Relaxed structures from a DFT study of the aqueous cleavage of the Si-O bond of Si(OH)3-OGe(OH)3 (a cluster model of SiGe's oxide) by F⁻; 3 further explicit waters

They can include metastable forms and fragments. Learned potentials proposed many of the starting structures.

The reactants' complex (1 F, 1 Ge, 12 H, 10 O and 1 Si atoms, charge -1, singlet), relaxed in B3LYP-D4 in a continuum of water:
25
pbc="F F F"
O 0.895 -2.289 2.68
Ge 0.789 -1.545 1.079
O 1.605 0.035 1.096
O 1.435 -2.616 -0.166
O -0.954 -1.329 0.846
Si -1.966 -0.445 -0.091
O -3.335 -1.295 -0.383
O -2.388 0.932 0.679
O -1.278 -0.099 -1.526
F 0.754 -1.371 -2.302
O 2.205 0.674 -1.434
O -0.072 2.206 1.354
O 0.008 2.445 -1.482
H 1.814 -2.425 2.965
H 1.911 0.286 0.172
H 1.215 -2.22 -1.066
H -3.908 -1.525 0.364
H -1.632 1.478 1.01
H -0.494 -0.647 -1.869
H 1.557 1.409 -1.528
H 1.737 -0.097 -1.846
H 0.057 2.754 2.142
H 0.579 1.466 1.417
H -0.001 2.582 -0.512
H -0.535 1.636 -1.598

The products' complex (1 F, 1 Ge, 12 H, 10 O and 1 Si atoms, charge -1, singlet), relaxed in B3LYP-D4 in a continuum of water:
25
pbc="F F F"
O 2.43 1.663 -0.956
Ge 1.354 0.304 -1.302
O 1.765 -0.41 -2.876
O 1.548 -0.866 0.032
O -0.341 0.785 -1.499
Si -1.213 0.542 1.898
O 0.202 -0.169 2.36
O -2.336 -0.593 1.499
O -1.027 1.688 0.821
F -1.781 1.1 3.315
O -2.013 -1.352 -1.143
O 0.03 -3.045 -0.446
O 1.168 3.148 0.903
H 2.038 2.248 -0.246
H 2.665 -0.773 -2.899
H 1.032 -1.704 -0.134
H 0.787 -0.414 1.606
H -2.328 -0.896 0.56
H -0.667 1.199 -0.621
H -2.721 -1.479 -1.792
H -1.473 -0.585 -1.458
H -0.208 -3.491 0.382
H -0.786 -2.56 -0.719
H 1.558 3.051 1.785
H 0.316 2.61 0.931

An intermediate (1 F, 1 Ge, 12 H, 10 O and 1 Si atoms, charge -1, singlet), relaxed in B3LYP-D4 in a continuum of water:
25
pbc="F F F"
O -2.388 -1.129 2.002
Ge -1.267 0.011 1.215
O -0.667 0.962 2.576
O -2.152 1.152 0.144
O 0.044 -0.788 0.363
Si -0.022 -1.441 -1.283
O 0.869 -0.114 -1.839
O -1.708 -1.353 -1.229
O 0.802 -2.828 -0.821
F -0.099 -2.073 -2.892
O 0.2 2.421 -0.951
O 1.433 2.379 1.554
O 2.535 -0.165 1.26
H -2.749 -1.768 1.367
H 0.087 1.543 2.287
H -2.412 0.663 -0.658
H 1.046 -0.147 -2.79
H -2.153 -1.632 -2.042
H 1.006 -2.835 0.125
H -0.703 2.226 -0.629
H 0.499 1.546 -1.297
H 1.981 1.564 1.47
H 1.043 2.486 0.653
H 3.131 -0.248 0.501
H 1.645 -0.433 0.915
